Relaxed structures: Ag2Zn2AlGaTe6

Hydrostatic pressure was applied to Ag2Zn2AlGaTe6. The atoms and the lattice relaxed at each pressure.

Ag2Zn2AlGaTe6 (P1), at 1.5 GPa, relaxed in HSE06:
12
Lattice="7.2322 2.1567 -0.0341 4.5478 -2.1567 5.63 2.6835 -4.3107 -5.6624" pbc="T T T"
Te 5.905 -2.152 -2.493
Zn 3.302 -2.151 -1.889
Te 9.963 -2.154 -0.532
Te 2.74 0.002 -0.483
Ag 7.235 -2.153 -0.061
Te 6.541 -4.314 1.49
Te 6.516 -0.001 1.502
Ga 11.225 -2.154 1.748
Al 3.977 0 1.805
Te 10.455 0.001 3.138
Zn 7.852 -0.003 3.735
Ag 4.554 -2.166 5.602

Ag2Zn2AlGaTe6 (P1), at 1.5 GPa, relaxed in PBEsol:
12
Lattice="7.146 2.142 -0.0187 4.5054 -2.1426 5.5582 2.6408 -4.2843 -5.5766" pbc="T T T"
Te 5.828 -2.136 -2.414
Zn 3.257 -2.138 -1.858
Te 9.82 -2.143 -0.524
Te 2.679 0 -0.49
Ag 7.149 -2.137 -0.042
Te 6.493 -4.284 1.458
Te 6.474 0 1.473
Ga 11.094 -2.141 1.744
Al 3.933 -0.002 1.79
Te 10.338 -0.006 3.149
Zn 7.768 -0.005 3.699
Ag 4.508 -2.147 5.54

Ag2Zn2AlGaTe6 (P1), at 1.5 GPa, relaxed in r2SCAN:
12
Lattice="7.2134 2.152 -0.0314 4.5382 -2.1524 5.615 2.6754 -4.3042 -5.6462" pbc="T T T"
Te 5.882 -2.148 -2.475
Zn 3.291 -2.148 -1.884
Te 9.937 -2.153 -0.537
Te 2.73 0 -0.49
Ag 7.222 -2.147 -0.062
Te 6.532 -4.304 1.487
Te 6.509 0 1.501
Ga 11.196 -2.151 1.746
Al 3.965 -0.001 1.803
Te 10.422 -0.004 3.143
Zn 7.833 -0.005 3.728
Ag 4.547 -2.158 5.586

Ag2Zn2AlGaTe6 (P1), at 3 GPa, relaxed in HSE06:
12
Lattice="7.1686 2.1358 -0.0324 4.5089 -2.1356 5.5843 2.6587 -4.2682 -5.6148" pbc="T T T"
Te 5.849 -2.129 -2.468
Zn 3.272 -2.128 -1.872
Te 9.873 -2.132 -0.526
Te 2.712 0.003 -0.477
Ag 7.173 -2.132 -0.069
Te 6.489 -4.271 1.477
Te 6.465 -0.003 1.49
Ga 11.127 -2.132 1.738
Al 3.942 0 1.794
Te 10.361 0 3.119
Zn 7.785 -0.003 3.708
Ag 4.515 -2.146 5.55

Ag2Zn2AlGaTe6 (P1), at 3 GPa, relaxed in PBEsol:
12
Lattice="7.0878 2.1219 -0.0187 4.4688 -2.1227 5.5169 2.6195 -4.2444 -5.5352" pbc="T T T"
Te 5.777 -2.115 -2.397
Zn 3.23 -2.118 -1.841
Te 9.741 -2.124 -0.521
Te 2.657 -0.001 -0.484
Ag 7.091 -2.116 -0.051
Te 6.445 -4.242 1.448
Te 6.425 -0.001 1.465
Ga 11.005 -2.121 1.731
Al 3.901 -0.002 1.779
Te 10.25 -0.009 3.126
Zn 7.706 -0.007 3.675
Ag 4.47 -2.127 5.493

Ag2Zn2AlGaTe6 (P1), at 3 GPa, relaxed in r2SCAN:
12
Lattice="7.1528 2.1313 -0.0304 4.5007 -2.1318 5.5715 2.6524 -4.263 -5.6017" pbc="T T T"
Te 5.828 -2.126 -2.453
Zn 3.262 -2.127 -1.868
Te 9.853 -2.133 -0.533
Te 2.704 0 -0.485
Ag 7.163 -2.125 -0.071
Te 6.482 -4.261 1.474
Te 6.459 -0.002 1.49
Ga 11.103 -2.13 1.735
Al 3.932 -0.002 1.793
Te 10.333 -0.006 3.123
Zn 7.768 -0.007 3.701
Ag 4.509 -2.138 5.538

Ag2Zn2AlGaTe6 (P1), at 6 GPa, relaxed in HSE06:
12
Lattice="7.0626 2.1 -0.0298 4.4438 -2.0997 5.5092 2.6174 -4.1957 -5.5366" pbc="T T T"
Te 5.754 -2.089 -2.428
Zn 10.289 -4.2 -1.872
Zn 3.221 -2.089 -1.843
Te 9.724 -2.094 -0.516
Te 2.667 0.003 -0.466
Ag 7.068 -2.094 -0.081
Te 6.403 -4.198 1.456
Te 6.378 -0.005 1.473
Ga 10.965 -2.094 1.719
Al 3.885 0.001 1.776
Te 10.203 -0.002 3.086
Ag 4.449 -2.114 5.465

Ag2Zn2AlGaTe6 (P1), at 6 GPa, relaxed in PBEsol:
12
Lattice="6.9896 2.0862 -0.0171 4.4084 -2.0886 5.4475 2.583 -4.1759 -5.4646" pbc="T T T"
Te 5.689 -2.079 -2.368
Zn 3.184 -2.084 -1.816
Te 9.607 -2.093 -0.513
Te 2.617 -0.006 -0.471
Ag 6.993 -2.073 -0.066
Te 6.365 -4.167 1.43
Te 6.343 -0.001 1.455
Ga 10.857 -2.088 1.71
Al 3.849 -0.005 1.763
Te 10.103 -0.015 3.089
Zn 7.601 -0.014 3.638
Ag 4.407 -2.092 5.414

Ag2Zn2AlGaTe6 (P1), at 6 GPa, relaxed in r2SCAN:
12
Lattice="7.05 2.0951 -0.0281 4.4379 -2.097 5.4986 2.6136 -4.1929 -5.5267" pbc="T T T"
Te 5.737 -2.089 -2.417
Zn 3.213 -2.092 -1.841
Te 9.71 -2.1 -0.523
Te 2.661 -0.003 -0.472
Ag 7.061 -2.084 -0.083
Te 6.399 -4.188 1.453
Te 6.375 -0.002 1.476
Ga 10.947 -2.096 1.716
Al 3.877 -0.003 1.776
Te 10.18 -0.011 3.089
Zn 7.659 -0.012 3.66
Ag 4.444 -2.103 5.455

Ag2Zn2AlGaTe6 (P1), at 6 GPa, relaxed in r2SCAN+D4:
12
Lattice="7.0267 2.0873 -0.0267 4.4238 -2.0879 5.4816 2.6036 -4.1763 -5.5088" pbc="T T T"
Te 5.715 -2.08 -2.408
Zn 3.201 -2.081 -1.834
Te 9.678 -2.09 -0.52
Te 2.651 -0.002 -0.468
Ag 7.038 -2.075 -0.087
Te 6.379 -4.169 1.449
Te 6.356 -0.003 1.472
Ga 10.911 -2.087 1.712
Al 3.865 -0.003 1.773
Te 10.146 -0.011 3.082
Zn 7.634 -0.011 3.651
Ag 4.429 -2.095 5.437
